Relaxed structures from a DFT study of the etch step (*Si)SiH3 + H(g) → *Si• + SiH4(g) (H• breaking the last Si-Si back bond; once the site has reacted with 2 H2) on Si(100)-(2×1), with one H on each dimer atom

They can include metastable forms and reference structures, such as a clean host or a free molecule. Learned potentials proposed many of the starting structures, and made any amorphous part.

A slab (H28Si56), relaxed in r2SCAN+rVV10 with the first 32 atoms held:
84
Lattice="10.8715 0 0 0 10.8715 0 0 0 22.5" pbc="T T F"
H 0.806 0.806 6.005
H 6.239 0.804 6
H 1.912 1.912 6.005
H 7.35 1.914 6
H 3.524 3.524 6.005
H 8.957 3.522 6
H 4.63 4.63 6.005
H 10.068 4.632 6
H 0.804 6.239 6
H 6.242 6.242 6.005
H 7.348 7.348 6.005
H 1.914 7.35 6
H 3.522 8.957 6
H 8.959 8.959 6.005
H 4.632 10.068 6
H 10.066 10.066 6.005
Si 0 0 6.928
Si 5.436 0 6.928
Si 2.718 2.718 6.928
Si 8.154 2.718 6.928
Si 0 5.436 6.928
Si 5.436 5.436 6.928
Si 2.718 8.154 6.928
Si 8.154 8.154 6.928
Si 4.077 1.359 8.287
Si 9.513 1.359 8.287
Si 1.359 4.077 8.287
Si 6.795 4.077 8.287
Si 4.077 6.795 8.287
Si 9.513 6.795 8.287
Si 1.359 9.513 8.287
Si 6.795 9.513 8.287
Si 8.131 0.022 9.64
Si 5.453 2.692 9.645
Si 10.869 2.735 9.649
Si 8.17 5.415 9.623
Si 2.694 5.457 9.645
Si 0.028 8.12 9.641
Si 5.414 8.169 9.641
Si 2.728 0.008 9.663
Si 4.082 4.086 10.927
Si 6.809 6.79 10.914
Si 9.525 9.516 10.902
Si 1.397 1.423 11
Si 9.495 4.066 11.032
Si 6.785 1.35 11.079
Si 1.349 6.774 11.089
Si 4.062 9.503 11.059
Si 5.472 5.405 12.23
Si 8.157 8.164 12.22
Si 0.016 10.866 12.224
Si 8.17 2.711 12.447
Si 2.765 2.821 12.37
Si 10.811 5.412 12.449
Si 2.712 8.147 12.47
Si 5.413 10.849 12.459
Si 9.552 1.233 13.69
Si 6.765 4.128 13.718
Si 4.232 6.766 13.654
Si 9.426 6.872 13.709
Si 6.859 9.43 13.708
Si 1.279 9.573 13.724
Si 4.028 1.403 13.755
Si 1.288 4.015 13.803
H 3.543 5.748 14.495
Si 2.201 0.486 14.944
Si 0.44 2.128 14.924
Si 7.661 5.937 14.945
Si 5.97 7.649 14.944
Si 10.343 8.664 14.934
Si 8.63 10.349 14.926
Si 5.416 2.761 15.072
H 1.721 6.804 15.447
Si 1.576 5.351 15.719
H 6.311 1.909 15.909
H 4.598 3.597 15.995
H 2.551 0.111 16.347
H 0.06 2.475 16.326
H 8.051 5.569 16.338
H 5.555 8.028 16.326
H 10.69 8.307 16.34
H 8.261 10.742 16.317
H 0.268 5.177 16.417
H 2.656 4.904 16.635

A slab (H28Si56), relaxed in r2SCAN+rVV10 with the first 32 atoms held:
84
Lattice="10.8715 0 0 0 10.8715 0 0 0 25" pbc="T T F"
H 0.806 0.806 6.005
H 6.239 0.804 6
H 1.912 1.912 6.005
H 7.35 1.914 6
H 3.524 3.524 6.005
H 8.957 3.522 6
H 4.63 4.63 6.005
H 10.068 4.632 6
H 0.804 6.239 6
H 6.242 6.242 6.005
H 7.348 7.348 6.005
H 1.914 7.35 6
H 3.522 8.957 6
H 8.959 8.959 6.005
H 4.632 10.068 6
H 10.066 10.066 6.005
Si 0 0 6.928
Si 5.436 0 6.928
Si 2.718 2.718 6.928
Si 8.154 2.718 6.928
Si 0 5.436 6.928
Si 5.436 5.436 6.928
Si 2.718 8.154 6.928
Si 8.154 8.154 6.928
Si 4.077 1.359 8.287
Si 9.513 1.359 8.287
Si 1.359 4.077 8.287
Si 6.795 4.077 8.287
Si 4.077 6.795 8.287
Si 9.513 6.795 8.287
Si 1.359 9.513 8.287
Si 6.795 9.513 8.287
Si 8.131 0.022 9.64
Si 5.453 2.691 9.645
Si 10.869 2.734 9.649
Si 8.17 5.415 9.622
Si 2.694 5.457 9.644
Si 0.028 8.12 9.64
Si 5.414 8.169 9.64
Si 2.728 0.007 9.663
Si 4.082 4.086 10.926
Si 6.809 6.789 10.913
Si 9.525 9.516 10.902
Si 1.397 1.423 10.999
Si 9.495 4.066 11.031
Si 6.785 1.349 11.079
Si 1.348 6.774 11.089
Si 4.062 9.502 11.059
Si 5.472 5.406 12.229
Si 8.157 8.164 12.22
Si 0.016 10.866 12.224
Si 8.17 2.711 12.446
Si 2.765 2.82 12.369
Si 10.811 5.411 12.448
Si 2.713 8.146 12.47
Si 5.413 10.848 12.459
Si 9.552 1.233 13.689
Si 6.765 4.128 13.717
Si 4.232 6.763 13.655
Si 9.426 6.872 13.708
Si 6.858 9.428 13.707
Si 1.278 9.572 13.723
Si 4.027 1.403 13.754
Si 1.288 4.014 13.801
H 3.545 5.742 14.492
Si 2.2 0.485 14.943
Si 0.44 2.128 14.924
Si 7.662 5.935 14.943
Si 5.97 7.646 14.944
Si 10.343 8.663 14.933
Si 8.63 10.348 14.924
Si 5.415 2.762 15.07
H 1.722 6.805 15.437
Si 1.567 5.353 15.715
H 6.309 1.91 15.908
H 4.596 3.598 15.993
H 2.552 0.111 16.345
H 0.061 2.477 16.326
H 8.052 5.565 16.336
H 5.557 8.028 16.326
H 10.69 8.306 16.338
H 8.26 10.742 16.315
H 0.249 5.187 16.397
H 2.636 4.904 16.643

A slab (H29Si56, net moment 1 μB), relaxed in r2SCAN+rVV10 with the first 32 atoms held:
85
Lattice="10.8715 0 0 0 10.8715 0 0 0 25" pbc="T T F"
H 0.806 0.806 6.005
H 6.239 0.804 6
H 1.912 1.912 6.005
H 7.35 1.914 6
H 3.524 3.524 6.005
H 8.957 3.522 6
H 4.63 4.63 6.005
H 10.068 4.632 6
H 0.804 6.239 6
H 6.242 6.242 6.005
H 7.348 7.348 6.005
H 1.914 7.35 6
H 3.522 8.957 6
H 8.959 8.959 6.005
H 4.632 10.068 6
H 10.066 10.066 6.005
Si 0 0 6.928
Si 5.436 0 6.928
Si 2.718 2.718 6.928
Si 8.154 2.718 6.928
Si 0 5.436 6.928
Si 5.436 5.436 6.928
Si 2.718 8.154 6.928
Si 8.154 8.154 6.928
Si 4.077 1.359 8.287
Si 9.513 1.359 8.287
Si 1.359 4.077 8.287
Si 6.795 4.077 8.287
Si 4.077 6.795 8.287
Si 9.513 6.795 8.287
Si 1.359 9.513 8.287
Si 6.795 9.513 8.287
Si 8.131 0.024 9.643
Si 5.461 2.693 9.644
Si 10.863 2.738 9.647
Si 8.164 5.418 9.64
Si 2.693 5.461 9.644
Si 0.023 8.131 9.643
Si 5.417 8.164 9.645
Si 2.737 10.858 9.641
Si 1.383 1.376 10.946
Si 4.078 4.078 10.913
Si 6.779 6.776 10.946
Si 9.515 9.516 10.917
Si 6.797 1.359 11.085
Si 9.514 4.082 11.055
Si 1.359 6.799 11.085
Si 4.074 9.511 11.055
Si 0.005 0.007 12.235
Si 8.152 8.153 12.23
Si 2.753 2.751 12.28
Si 5.412 5.404 12.274
Si 8.177 2.728 12.463
Si 10.851 5.444 12.469
Si 2.716 8.179 12.469
Si 5.426 10.851 12.461
Si 9.586 1.284 13.719
Si 4.022 1.405 13.731
Si 1.349 3.966 13.682
Si 6.751 4.134 13.73
Si 4.152 6.766 13.709
Si 9.432 6.877 13.727
Si 6.862 9.431 13.714
Si 1.279 9.596 13.731
H 3.316 5.855 14.556
Si 10.346 8.678 14.936
Si 8.641 10.372 14.929
Si 2.212 0.507 14.953
Si 0.501 2.201 14.959
Si 7.651 5.944 14.95
Si 5.948 7.649 14.953
Si 5.348 2.808 15.065
H 4.47 3.683 15.894
H 6.176 1.984 15.993
H 2.585 0.126 16.348
H 0.109 2.58 16.349
H 8.035 5.573 16.345
H 1.238 5.923 16.253
H 2.603 7.923 16.332
H 5.577 8.04 16.345
H 10.692 8.324 16.345
H 8.268 10.746 16.325
Si 2.188 6.71 17.079
H 3.385 5.885 17.377
H 1.528 7.113 18.344
